Relaxed crystal structures

UCo2Si2 (I4/mmm), no spin, relaxed in r2SCAN:
{"group": "I4/mmm", "cell": {"a": 3.848, "c": 9.473}, "sites": [["U", "2a", 0, 0, 0], ["Co", "4d", 0, 0.5, 0.25], ["Si", "4e", 0, 0, 0.3771]]}

UCr2Si2 (I4/mmm), relaxed in r2SCAN:
{"group": "I4/mmm", "cell": {"a": 4.041, "c": 10.412}, "sites": [["U", "2a", 0, 0, 0], ["Cr", "4d", 0, 0.5, 0.25], ["Si", "4e", 0, 0, 0.3865]]}

UOs2Be2 (I4/mmm), relaxed in r2SCAN:
{"group": "I4/mmm", "cell": {"a": 4.014, "c": 9.386}, "sites": [["U", "2a", 0, 0, 0], ["Be", "4d", 0, 0.5, 0.25], ["Os", "4e", 0, 0, 0.3727]]}

UCo2B2 (I4/mmm), no spin, relaxed in r2SCAN:
{"group": "I4/mmm", "cell": {"a": 3.54, "c": 8.76}, "sites": [["U", "2a", 0, 0, 0], ["Co", "4d", 0, 0.5, 0.25], ["B", "4e", 0, 0, 0.3726]]}

UMn2B2 (I4/mmm), relaxed in r2SCAN:
{"group": "I4/mmm", "cell": {"a": 3.678, "c": 9.075}, "sites": [["U", "2a", 0, 0, 0], ["Mn", "4d", 0, 0.5, 0.25], ["B", "4e", 0, 0, 0.3998]]}

UMn2B2 (I4/mmm), relaxed in PBE:
{"group": "I4/mmm", "cell": {"a": 3.755, "c": 7.818}, "sites": [["U", "2a", 0, 0, 0], ["Mn", "4d", 0, 0.5, 0.25], ["B", "4e", 0, 0, 0.3825]]}

UOs2B2 (I4/mmm), relaxed in r2SCAN:
{"group": "I4/mmm", "cell": {"a": 3.916, "c": 9.132}, "sites": [["U", "2a", 0, 0, 0], ["Os", "4d", 0, 0.5, 0.25], ["B", "4e", 0, 0, 0.3546]]}

UTc2Si2 (I4/mmm), relaxed in r2SCAN:
{"group": "I4/mmm", "cell": {"a": 4.216, "c": 9.573}, "sites": [["U", "2a", 0, 0, 0], ["Tc", "4d", 0, 0.5, 0.25], ["Si", "4e", 0, 0, 0.3717]]}

UOs2Si2 (I4/mmm), no spin, relaxed in r2SCAN:
{"group": "I4/mmm", "cell": {"a": 4.142, "c": 9.503}, "sites": [["U", "2a", 0, 0, 0], ["Os", "4d", 0, 0.5, 0.25], ["Si", "4e", 0, 0, 0.3743]]}

UOs2Si2 (I4/mmm), relaxed in PBE:
{"group": "I4/mmm", "cell": {"a": 4.159, "c": 9.609}, "sites": [["U", "2a", 0, 0, 0], ["Os", "4d", 0, 0.5, 0.25], ["Si", "4e", 0, 0, 0.3753]]}
